Relaxed structures: amorphous SiO2/HfO2 with an oxide layer of 75% Sn and 25% Tl

Each slab has the added oxide between SiO2 below and HfO2 above. Learned potentials melted, quenched and relaxed it. DFT then relaxed only its middle, for up to 12 steps.

A slab (Hf24O109Si24Sn6Tl2), relaxed in r2SCAN:
165
Lattice="10.5 0 0 0 10.5 0 0 0 29" pbc="T T F"
O 3.696 0.195 5.093
O 1.957 2.213 5.131
O 0.95 10.071 5.18
O 6.264 9.827 5.294
O 7.103 7.134 5.467
O 8.821 9.131 5.476
Si 2.177 0.62 5.553
O 6.562 4.452 5.561
O 1.336 4.87 5.647
O 9.173 5.46 5.557
O 0.394 7.495 5.808
Si 5.102 0.3 5.95
O 3.919 3.954 5.906
Si 7.304 8.705 5.921
Si 2.313 3.588 5.997
Si 7.601 5.665 6.004
Si 10.387 9.056 5.964
O 5.554 1.892 6.07
Si 0.138 5.901 6.158
Si 5.445 3.518 6.364
O 2.238 0.575 7.162
O 4.855 10.169 7.434
O 2.057 3.175 7.545
O 6.982 8.707 7.535
O 10.259 9.547 7.507
O 7.612 5.646 7.626
O 0.058 5.784 7.772
O 5.776 3.847 7.954
Si 1.889 1.726 8.229
O 4.657 7.613 8.339
Si 5.565 8.991 8.3
O 0.335 1.472 8.626
O 2.051 7.118 8.607
Si 6.919 4.729 8.758
Si 10.296 10.442 8.835
O 7.942 3.423 9.143
Si 0.943 6.039 9.113
O 8.736 0.56 9.178
Si 3.391 7.585 9.376
O 2.722 1.325 9.582
Si 7.948 1.909 9.761
O 5.892 9.345 9.819
O 6.357 1.452 9.873
O 1.788 4.873 9.927
O 3.107 9.119 9.856
O 6.63 5.635 10.05
O 0.61 9.855 10.075
O 10.405 6.685 10.161
Si 2.855 0.039 10.566
O 3.68 6.523 10.56
Si 5.901 0.151 10.729
O 8.891 8.733 11.091
Si 2.843 5.255 11.186
O 4.352 0.31 11.316
O 8.476 2.038 11.309
Si 9.564 7.298 11.375
Si 6.937 5.76 11.672
O 3.814 4.112 11.799
O 8.526 6.176 11.885
Sn 10.337 9.892 11.917
O 6.924 10.482 11.945
O 1.946 0.119 11.996
O 6.67 4.308 12.277
O 1.839 5.731 12.377
O 6.082 6.918 12.392
O 0.223 7.972 12.495
Si 7.861 1.181 12.56
O 3.401 8.333 12.683
Tl 1.337 3.082 13.15
Sn 5.254 3.255 13.132
O 9.248 0.474 13.169
O 3.805 1.922 13.503
O 6.861 1.972 13.54
Sn 3.553 10.428 13.473
Sn 1.857 7.296 13.621
Sn 4.981 7.68 13.795
O 5.218 9.614 14.171
O 2.068 9.293 14.531
O 3.464 6.433 14.594
O 5.484 4.128 14.95
O 0.538 6.693 14.956
O 5.693 6.991 15.55
O 2.997 0.68 15.764
O 1.143 2.447 15.764
O 8.469 2.798 15.81
Tl 7.321 0.215 15.927
O 7.893 5.525 16.038
Si 2.452 9.616 16.112
O 3.353 3.58 16.326
Hf 4.063 5.424 16.264
Hf 9.739 6.406 16.338
Sn 6.842 3.697 16.391
Si 2.583 2.154 16.469
O 8.13 7.823 16.642
Si 6.823 6.706 16.676
O 3.752 8.849 16.665
Hf 10.055 2.675 16.953
O 1.169 9.181 16.961
O 10.341 4.781 17.23
O 5.88 5.278 17.325
O 9.809 0.875 17.635
O 6.334 2.272 17.664
O 3.295 6.397 17.859
O 2.528 1.723 18.001
O 6.29 7.48 18.132
O 9.992 7.063 18.254
Hf 4.388 8.504 18.542
Hf 8.272 8.48 18.72
Hf 0.95 8.44 18.843
O 7.489 10.228 18.811
O 9.869 3.053 18.942
O 4.9 10.326 18.955
O 7.993 4.97 19.183
O 2.651 9.36 19.314
Hf 6.307 1.284 19.417
Hf 10.066 4.993 19.36
O 9.953 9.454 19.495
Hf 9.755 1.084 19.637
O 1.455 4.443 19.642
Hf 2.999 0.852 19.726
O 4.741 4.664 19.793
Hf 2.997 5.586 19.817
Hf 6.32 5.833 19.753
O 1.135 1.483 20.248
O 1.357 7.051 20.174
O 4.579 7.267 20.172
O 7.844 7.401 20.244
O 8.024 1.902 20.275
O 4.569 1.964 20.256
O 2.858 0.657 21.872
O 6.363 0.657 21.873
O 9.861 0.657 21.874
O 2.866 5.908 21.873
O 6.367 5.907 21.869
O 9.863 5.906 21.871
O 2.867 3.184 22.073
O 6.368 3.186 22.07
O 9.866 3.185 22.071
O 2.866 8.436 22.067
O 6.364 8.435 22.064
O 9.866 8.435 22.067
Hf 1.115 2.073 22.358
Hf 4.618 2.075 22.357
Hf 8.116 2.072 22.359
Hf 1.116 7.324 22.354
Hf 4.615 7.323 22.352
Hf 8.115 7.323 22.352
Hf 2.867 4.659 23.459
Hf 6.368 4.662 23.457
Hf 9.866 4.659 23.459
Hf 2.864 9.91 23.457
Hf 6.364 9.908 23.456
Hf 9.864 9.909 23.457
O 1.113 0.705 23.831
O 4.612 0.706 23.829
O 8.114 0.706 23.834
O 1.116 5.954 23.827
O 4.618 5.955 23.826
O 8.115 5.958 23.83
O 1.115 3.513 23.887
O 4.619 3.515 23.884
O 8.117 3.516 23.884
O 1.114 8.764 23.879
O 4.615 8.763 23.88
O 8.113 8.764 23.876

A slab (Hf24O109Si24Sn6Tl2), relaxed in r2SCAN:
165
Lattice="10.5 0 0 0 10.5 0 0 0 29" pbc="T T F"
O 6.327 1.685 5.136
O 8.274 3.358 5.055
O 5.627 4.313 5.37
O 10.084 5.055 5.464
O 4.597 10.316 5.496
O 1.891 0.118 5.595
Si 6.782 3.162 5.627
O 0.167 2.249 5.77
Si 9.652 3.538 5.911
O 1.067 7.062 5.917
O 9.02 7.674 5.937
O 9.786 10.264 5.896
O 7.184 9.766 5.999
Si 5.993 0.391 6.064
O 3.271 8.268 6.136
O 3.303 5.57 6.212
Si 3.222 9.884 6.217
Si 0.534 0.724 6.299
Si 10.114 6.482 6.275
Si 8.67 9.215 6.427
Si 4.653 4.762 6.636
Si 2.508 6.942 6.629
O 6.888 3.154 7.255
O 4.352 3.371 7.473
O 9.363 3.619 7.494
O 5.704 0.952 7.588
O 5.41 5.811 7.602
O 3.261 10.345 7.769
O 0.81 0.624 7.928
O 9.987 6.098 7.867
O 8.748 9.251 8.049
Si 5.638 2.513 8.061
O 2.224 7.022 8.221
Si 9.175 4.836 8.533
O 6.569 7.898 8.546
Si 2.168 0.381 8.818
O 7.698 5.417 8.797
Si 6.348 6.304 8.802
O 2.822 1.842 9.087
O 2.297 4.528 9.105
Si 7.798 8.751 9.226
Si 2.212 6.089 9.573
O 5.654 2.585 9.705
Si 2.321 3.112 9.929
O 9.563 4.485 10.056
O 8.829 7.804 10.056
O 1.999 9.975 10.085
O 7.29 9.943 10.201
O 5.793 6.018 10.288
O 0.909 2.611 10.49
O 3.357 6.707 10.546
O 0.964 6.068 10.617
O 3.468 3.349 11.047
Si 4.832 2.452 11.139
Si 10.242 5.248 11.311
Si 4.761 6.675 11.335
O 4.426 0.931 11.502
O 8.823 1.163 11.475
Si 9.542 8.002 11.49
O 0.551 8.551 11.535
Si 1.695 9.686 11.618
Si 7.849 10.396 11.682
O 5.365 8.095 11.821
Sn 10.365 2.192 12.081
O 9.487 6.49 12.109
O 8.584 9.043 12.263
O 1.161 0.538 12.391
O 5.55 3.21 12.421
O 10.419 4.145 12.471
O 2.95 9.184 12.477
Sn 4.85 9.85 12.635
O 4.7 5.731 12.666
O 6.684 0.139 12.759
Si 4.872 4.299 13.432
Tl 7.192 7.082 13.751
Tl 1.792 6.938 13.888
O 10.14 1.791 14.048
O 3.404 3.885 13.983
O 10.31 9.187 14.177
Sn 1.016 0.263 14.473
O 5.096 9.427 14.646
O 5.877 4.601 14.691
O 2.368 1.637 14.952
O 2.179 9.296 15.13
Si 2.604 3.207 15.245
O 1.164 3.951 15.495
O 8.762 3.993 15.457
O 7.504 1.39 15.736
O 7.86 8.668 15.847
Hf 9.311 2.008 15.874
O 10.489 6.79 15.9
Sn 6.495 10.209 15.947
Hf 9.867 8.677 15.995
O 10.307 0.278 16.292
Sn 7.02 4.443 16.262
Hf 3.581 9.318 16.424
O 4.794 0.651 16.531
O 3.57 3.435 16.53
Hf 10.468 4.983 16.666
O 7.913 6.02 17.062
O 5.492 8.213 17.17
O 2.976 7.696 17.347
O 9.603 3.079 17.659
Sn 4.327 2.133 17.792
O 6.001 3.598 17.792
O 6.997 10.005 17.922
O 2.665 10.287 17.91
Hf 7.405 7.859 17.975
O 1.22 5.077 18.139
O 9.399 8.547 18.052
Hf 4.322 7.445 18.726
O 2.569 2.316 18.829
O 6.285 6.586 19.12
O 3.918 5.611 19.243
O 4.792 0.995 19.35
O 0.278 0.971 19.407
Hf 2.402 4.232 19.495
Hf 9.467 2.626 19.577
Hf 9.623 9.799 19.637
Hf 2.232 0.319 19.662
Hf 5.951 4.665 19.675
Hf 6.425 0.025 19.773
O 8.202 0.985 19.784
O 7.745 3.678 20.087
O 7.736 8.813 20.069
O 4.396 8.878 20.089
O 0.924 9.123 20.131
O 0.654 3.515 20.231
O 4.421 3.482 20.181
O 2.553 4.847 21.781
O 6.054 4.851 21.782
O 9.546 4.852 21.783
O 2.553 10.096 21.776
O 6.054 10.1 21.778
O 9.544 10.1 21.777
O 2.556 2.321 21.972
O 6.058 2.323 21.977
O 9.556 2.324 21.975
O 2.555 7.57 21.974
O 6.056 7.572 21.978
O 9.554 7.573 21.976
Hf 0.806 3.436 22.264
Hf 4.306 3.436 22.263
Hf 7.806 3.441 22.266
Hf 0.806 8.684 22.259
Hf 4.307 8.685 22.261
Hf 7.805 8.69 22.263
Hf 2.556 0.849 23.359
Hf 6.057 0.85 23.363
Hf 9.555 0.851 23.362
Hf 2.556 6.099 23.364
Hf 6.057 6.1 23.367
Hf 9.554 6.102 23.367
O 0.804 4.806 23.735
O 4.306 4.805 23.737
O 7.803 4.807 23.745
O 0.803 10.055 23.729
O 4.305 10.055 23.732
O 7.804 10.056 23.739
O 0.807 1.996 23.788
O 4.305 1.996 23.789
O 7.807 1.998 23.79
O 0.806 7.247 23.789
O 4.305 7.247 23.791
O 7.807 7.249 23.792

A slab (Hf24O109Si24Sn6Tl2), relaxed in r2SCAN:
165
Lattice="10.5 0 0 0 10.5 0 0 0 30" pbc="T T F"
O 10.432 10.447 5.337
O 2.629 0.649 5.438
O 0.204 5.222 5.435
O 7.85 9.579 5.461
O 0.784 2.546 5.616
O 2.8 4.302 5.555
O 8.093 5.905 5.626
O 5.471 4.987 5.667
O 6.049 7.687 5.82
O 9.876 7.841 5.789
O 5.212 10.276 5.834
Si 1.084 0.961 5.919
Si 1.238 4.073 6.016
Si 9.383 9.387 6.03
Si 6.55 6.152 6.133
Si 9.622 6.257 6.136
O 4.524 2.376 6.151
Si 6.425 9.243 6.218
Si 4.026 0.804 6.307
Si 4.257 4.004 6.25
O 1.032 0.646 7.507
O 1.184 4.244 7.628
O 9.28 9.691 7.636
O 6.723 6.075 7.728
O 3.598 0.367 7.84
O 4.113 4.438 7.808
O 9.85 6.064 7.755
O 6.734 9.429 7.821
Si 2.177 0.593 8.629
Si 0.467 5.274 8.648
Si 8.024 10.09 8.584
O 7.815 1.216 8.674
O 4.619 7.564 8.715
O 5.628 2.714 8.954
Si 5.845 6.63 8.974
O 1.496 6.588 9.066
Si 4.657 4.013 9.254
O 1.907 9.57 9.323
O 1.963 1.813 9.592
Si 6.966 2.162 9.675
O 5.436 5.271 9.863
O 7.063 7.234 9.912
Si 1.653 8.03 9.878
O 0.014 4.636 10.058
O 8.469 9.656 10.067
O 7.718 3.494 10.277
O 3.531 3.666 10.394
O 0.142 8.084 10.57
Si 2.509 2.528 10.909
O 6.643 1.267 11.027
O 2.85 7.852 11.012
Si 9.401 8.912 11.155
Si 6.995 7.219 11.498
Si 0.247 4.32 11.64
O 1.213 3.013 11.731
Si 7.732 4.196 11.736
O 3.295 1.427 11.778
O 5.562 7.842 11.975
O 8.305 8.037 12.031
O 7.124 5.661 12.055
Si 3.944 8.062 12.164
O 10.079 9.963 12.201
O 9.249 4.053 12.26
Si 6.693 1.585 12.605
O 0.977 5.406 12.555
O 6.689 3.263 12.665
O 3.789 9.558 12.834
Si 3.839 0.651 13.06
O 3.593 6.985 13.341
O 5.346 1.167 13.364
O 7.872 0.958 13.467
Sn 9.495 0.021 13.94
O 3.386 4.116 14.038
Hf 2.117 5.986 14.062
Sn 5.429 4.458 14.32
O 0.835 7.554 14.274
O 3.048 1.084 14.414
O 8.756 6.517 14.422
O 0.231 1.19 14.802
Si 9.924 7.471 15.024
O 7.181 4.024 15.142
O 9.375 9 15.244
Tl 6.498 8.468 15.258
O 10.458 3.93 15.388
Sn 3.081 2.72 15.507
O 5.25 6.012 15.515
Sn 8.87 4.986 15.705
Tl 2.435 9.396 15.668
O 4.966 3.13 15.959
O 2.416 5.972 16.079
Sn 10.205 2.196 16.445
O 10.172 6.681 16.474
O 1.74 2.509 16.853
O 8.916 0.643 17.041
O 8.48 3.166 17.154
Hf 6.546 3.721 17.21
O 7.751 5.617 17.258
Hf 4.337 6.452 17.264
O 5.54 8.034 17.455
O 1.081 10.442 17.484
O 2.736 7.864 17.756
Hf 1.373 6.329 17.939
Sn 9.851 9.593 18.002
O 8.039 8.559 18.089
O 5.488 4.988 18.316
O 3.65 1.443 18.392
O 6.405 2.123 18.438
O 2.988 5.185 18.398
O 10.403 2.318 18.52
Hf 8.737 6.735 18.593
O 0.037 7.842 18.663
O 10.236 5.271 18.796
Hf 1.788 1.33 18.853
Hf 8.37 1.46 18.986
Hf 6.206 8.524 19.353
O 4.597 9.786 19.537
O 4.62 7.128 19.589
Hf 3.012 8.516 19.631
O 9.551 0.047 19.688
Hf 5.099 1.357 19.763
O 6.935 0.057 20.008
Hf 10.323 3.751 20.034
Hf 4.287 5.031 20.009
O 1.721 3.045 20.111
O 2.001 6.777 20.09
O 1.995 10.224 20.113
O 7.544 6.921 20.156
O 8.6 2.873 20.328
O 4.448 3.15 20.361
O 5.815 8.523 21.565
O 0.528 4.867 21.673
O 5.629 5.358 21.652
O 3.039 8.495 21.836
O 0.592 1.455 21.856
O 5.851 1.53 21.893
O 3.117 5.033 21.895
O 0.621 8.41 21.89
O 3.057 1.377 21.982
Hf 2.216 3.241 22.123
Hf 2.01 6.696 22.142
Hf 7.043 10.19 22.129
O 8.312 4.734 22.185
Hf 1.928 10.192 22.206
Hf 7.253 6.56 22.313
O 8.287 8.586 22.356
O 8.362 1.101 22.781
Hf 7.164 3.039 23.271
Hf 4.527 8.468 23.25
Hf 9.89 4.919 23.369
Hf 4.646 5.169 23.404
Hf 9.949 8.261 23.407
Hf 4.579 1.282 23.503
Hf 10.123 1.582 23.502
O 0.887 3.245 23.649
O 3.803 3.246 23.574
O 0.696 6.671 23.711
O 3.383 6.786 23.74
O 5.875 6.998 23.687
O 5.822 10.005 23.699
O 8.756 6.612 23.83
O 3.272 10.128 23.812
O 0.295 10.156 23.855
O 8.974 3.191 24.211
O 6.335 4.524 24.191
O 6.104 1.972 24.511

A slab (Hf24O109Si24Sn6Tl2), relaxed in r2SCAN:
165
Lattice="10.5 0 0 0 10.5 0 0 0 30" pbc="T T F"
O 8.019 7.15 5.498
O 6.321 9.27 5.604
O 5.318 6.712 5.75
O 4.869 4.063 5.891
O 8.17 0.663 5.954
O 5.598 1.404 6.126
O 0.346 6.641 6.146
Si 6.573 7.713 6.076
O 3.066 2.214 6.304
Si 6.651 0.181 6.39
O 2.818 5.676 6.397
O 0.367 1.914 6.542
Si 4.449 5.534 6.491
Si 9.285 6.987 6.537
Si 4.62 2.615 6.623
O 8.524 3.012 6.723
Si 9.27 1.555 6.819
O 1.88 10.378 6.869
Si 1.857 1.486 7.101
Si 1.638 6.504 7.147
O 9.398 8.479 7.189
O 8.886 5.684 7.419
O 2.342 7.92 7.467
O 6.735 7.722 7.696
Si 8.494 4.187 7.835
O 6.513 10.289 7.989
O 9.37 0.597 8.142
O 4.791 5.529 8.086
Si 1.972 9.331 8.102
O 4.869 2.918 8.225
Si 9.541 9.507 8.445
O 7.057 4.287 8.536
O 1.124 5.967 8.614
O 2.27 1.735 8.689
Si 6.81 8.898 8.806
O 9.59 3.572 8.864
Si 5.484 4.293 8.88
O 0.569 9.319 8.938
O 3.149 9.835 9.094
O 8.33 9.059 9.423
Si 2.724 0.737 9.909
Si 1.749 5.533 10.033
O 5.924 8.524 10.094
O 2.829 4.321 10.247
Si 9.713 3.985 10.44
O 5.365 4.412 10.465
O 4.12 1.065 10.636
O 2.455 6.865 10.626
O 0.456 4.98 10.826
O 1.511 0.799 11.042
O 8.439 4.834 10.959
O 9.963 2.579 11.144
Si 4.032 4.297 11.367
Si 6.03 8.086 11.664
Si 0.167 1.312 11.845
O 6.502 1.572 11.777
O 9.518 0.161 11.93
O 6.883 6.707 11.893
Si 4.888 1.54 11.972
O 9.625 7.087 12.022
Si 8.359 6.03 12.092
Si 3.179 6.977 12.086
O 4.457 7.974 12.131
O 4.219 2.997 12.293
O 3.855 5.521 12.386
O 6.767 9.178 12.573
Sn 7.733 0.342 12.705
O 1.988 7.24 13.138
O 4.561 0.663 13.289
Sn 0.293 6.103 13.341
O 0.429 1.809 13.37
O 1.264 4.355 13.454
O 8.789 5.329 13.521
Si 1.024 2.999 14.314
O 7.763 0.701 14.612
O 2.337 2.247 14.918
Hf 3.958 1.228 15.054
O 0.415 6.513 15.316
Tl 3.797 7.053 15.333
Tl 7.703 3.941 15.472
O 0.097 3.479 15.593
O 5.019 2.641 15.868
O 3.629 10.089 16.14
O 9.456 9.315 16.324
O 2.556 4.652 16.406
Hf 7.983 0.184 16.517
Hf 0.683 4.995 16.725
O 5.585 5.4 16.949
Sn 0.125 7.897 16.872
O 6.032 0.009 16.97
Sn 4.242 3.972 17.095
O 8.765 1.839 17.21
O 1.971 7.211 17.323
Si 4.679 9.7 17.336
O 9.485 6.282 17.407
O 5.068 8.129 17.442
O 3.721 2.68 18.548
Hf 5.694 6.547 18.634
O 3.823 10.22 18.695
O 8.181 10.343 18.729
O 0.711 2.577 18.85
O 0.86 5.17 18.836
O 0.672 0.086 18.939
O 3.918 5.252 18.885
Sn 9.525 1.368 18.995
O 7.439 5.263 18.989
O 0.184 7.87 18.969
Hf 2.338 1.406 19.271
Hf 2.341 6.677 19.312
O 7.222 7.797 19.297
Hf 8.967 6.656 19.388
O 4.295 7.484 19.827
O 9.092 2.919 20.219
O 5.792 2.861 20.349
Hf 0.587 3.971 20.429
Hf 7.627 9.452 20.425
Hf 4.118 3.942 20.489
Hf 7.357 4.008 20.532
Hf 0.392 9.255 20.479
Sn 3.941 9.296 20.543
O 2.123 8.211 20.615
O 2.349 2.825 20.747
O 2.418 0.192 20.934
O 9.327 0.23 20.945
O 9.377 5.361 20.905
O 9.183 8.154 20.851
O 5.754 10.157 20.885
O 2.219 5.386 20.958
O 5.713 5.365 20.959
O 0.527 4.205 22.607
O 4.023 4.206 22.61
O 7.532 4.209 22.609
O 0.522 9.456 22.602
O 4.032 9.457 22.603
O 7.527 9.458 22.602
O 0.531 1.484 22.79
O 4.026 1.485 22.795
O 7.528 1.484 22.795
O 0.528 6.73 22.8
O 4.027 6.732 22.797
O 7.526 6.733 22.798
Hf 2.277 0.367 23.081
Hf 5.777 0.367 23.083
Hf 9.279 0.365 23.082
Hf 2.277 5.613 23.092
Hf 5.776 5.617 23.089
Hf 9.277 5.614 23.092
Hf 0.53 2.949 24.188
Hf 4.026 2.949 24.19
Hf 7.53 2.95 24.188
Hf 0.527 8.2 24.186
Hf 4.028 8.201 24.186
Hf 7.527 8.204 24.187
O 2.275 9.491 24.549
O 2.277 1.797 24.615
O 5.777 1.803 24.611
O 9.281 1.8 24.609
O 2.273 4.24 24.566
O 5.777 4.243 24.56
O 9.282 4.242 24.566
O 2.28 7.05 24.618
O 5.776 7.053 24.615
O 9.275 7.052 24.615
O 5.779 9.496 24.558
O 9.276 9.494 24.557

A slab (Hf24O109Si24Sn6Tl2), relaxed in r2SCAN:
165
Lattice="10.5 0 0 0 10.5 0 0 0 29" pbc="T T F"
O 5.676 0.878 5.149
O 5.989 3.707 5.281
O 4.788 8.552 5.365
O 7.83 5.786 5.556
O 5.156 6.067 5.911
Si 5.959 2.256 6.031
O -0.001 6.681 6.004
O 2.629 6.923 6.043
Si 5.198 10.013 5.968
Si 6.423 5.077 6.057
Si 4.192 7.309 6.271
O 2.158 2.069 6.425
O 1.403 4.589 6.42
Si 8.938 6.659 6.411
O 8.448 8.192 6.404
O 8.978 0.225 6.639
O 3.774 10.405 6.637
O 7.445 2.252 6.654
Si 1.363 6.176 6.744
O 10.113 2.678 6.947
O 6.44 9.789 6.989
O 4.737 2.256 7.131
Si 1.163 3.161 7.107
Si 3.377 1.341 7.221
Si 8.029 9.513 7.197
Si 8.837 1.728 7.251
O 6.666 4.734 7.651
O 8.926 6.031 7.922
O 4.245 7.67 7.868
O 1.363 6.406 8.371
O 6.693 7.176 8.492
Si 7.486 5.762 8.605
O 2.813 1.052 8.718
O 1.645 3.34 8.662
O 8.263 9.516 8.807
O 8.643 1.626 8.859
Si 5.213 7.354 9.109
Si 1.402 4.963 9.313
O 4.797 5.876 9.631
Si 8.132 0.346 9.744
O 7.604 5.145 10.103
Si 2.553 0.607 10.247
O 6.627 0.615 10.203
O 0.102 5.283 10.261
O 5.355 8.343 10.327
O 2.519 4.989 10.449
O 1.125 10.351 10.418
O 10.226 8.028 10.513
Si 4.058 5.176 10.846
O 3.63 10.143 10.889
O 9.15 0.022 10.975
O 2.626 1.992 11.14
O 4.695 3.706 11.07
Si 10.419 9.545 11.127
Si 10.327 6.57 11.226
Sn 5.518 10.008 11.4
Si 7.616 5.409 11.703
Si 3.953 2.536 11.908
O 9.02 6.126 12.06
O 6.51 6.521 12.063
O 4.002 6.054 12.203
O 0.936 6.762 12.434
O 4.991 1.407 12.469
O 7.497 4.053 12.614
O 7.064 9.638 12.636
O 0.149 9.271 12.744
Si 5.18 6.932 12.884
Tl 0.992 3.919 13.039
O 4.673 8.515 12.959
O 3.433 3.197 13.318
Si 0.653 7.92 13.577
Si 7.635 3.405 14.123
O 7.921 1.792 14.186
O 5.464 6.522 14.397
O 1.944 8.378 14.399
Sn 7.228 10.41 14.378
O 2.873 0.621 14.501
Sn 3.712 9.321 14.534
Hf 4.4 1.996 14.62
O 10.005 7.431 14.612
O 5.36 0.204 14.928
O 6.21 3.652 14.938
O 8.884 4.161 14.862
Tl 0.544 0.429 15.1
O 0.915 5.192 15.693
Sn 9.488 5.862 15.718
O 7.752 9.235 15.837
O 3.64 5.393 16.031
Hf 5.632 5.441 15.981
O 7.573 6.342 16.199
O 4.094 8.463 16.181
O 3.9 2.718 16.308
Si 2.183 5.507 16.639
Hf 7.537 8.071 17.44
O 2.087 6.894 17.526
O 9.677 6.732 17.582
O 5.592 6.772 17.662
O 5.865 4.211 17.909
O 2.117 4.388 17.904
O 9.243 1.608 17.953
O 5.892 1.666 18.028
O 9.328 4.118 18.029
O 2.118 1.831 18.108
Hf 4.06 8.231 18.088
O 5.906 9.246 18.08
O 9.295 9.185 18.075
O 2.189 9.4 18.063
Hf 4.093 2.77 18.24
Hf 0.554 8.158 18.345
Hf 7.553 2.782 18.436
Sn 0.395 2.785 18.486
O 7.583 6.681 19.275
Hf 5.796 5.603 19.416
Hf 9.204 0.133 19.549
Hf 5.841 0.159 19.529
Hf 9.265 5.583 19.455
O 3.922 6.653 19.535
Hf 2.251 0.286 19.555
Sn 2.284 5.485 19.636
O 4.03 1.321 19.656
O 0.584 6.667 19.745
O 0.431 1.327 19.896
O 7.569 1.446 19.873
O 3.995 4.134 19.892
O 4.046 9.37 19.93
O 0.579 4.143 20
O 7.524 4.194 19.951
O 0.506 9.345 20.013
O 7.542 9.452 20.061
O 2.279 0.041 21.647
O 5.778 0.045 21.648
O 9.271 0.046 21.648
O 2.28 5.291 21.646
O 5.777 5.294 21.646
O 9.271 5.295 21.647
O 2.283 2.765 21.838
O 5.783 2.768 21.844
O 9.283 2.77 21.844
O 2.284 8.016 21.839
O 5.784 8.019 21.844
O 9.282 8.02 21.844
Hf 0.533 3.882 22.13
Hf 4.033 3.883 22.131
Hf 7.532 3.885 22.133
Hf 0.534 9.132 22.131
Hf 4.034 9.133 22.132
Hf 7.532 9.135 22.135
Hf 2.283 1.296 23.23
Hf 5.783 1.297 23.233
Hf 9.282 1.299 23.233
Hf 2.283 6.545 23.229
Hf 5.783 6.546 23.232
Hf 9.282 6.548 23.232
O 0.53 0.003 23.6
O 4.034 0.003 23.603
O 7.528 0.006 23.608
O 0.53 5.253 23.599
O 4.033 5.252 23.602
O 7.528 5.255 23.605
O 0.535 2.444 23.657
O 4.031 2.444 23.658
O 7.534 2.447 23.659
O 0.535 7.693 23.656
O 4.032 7.694 23.658
O 7.534 7.697 23.66
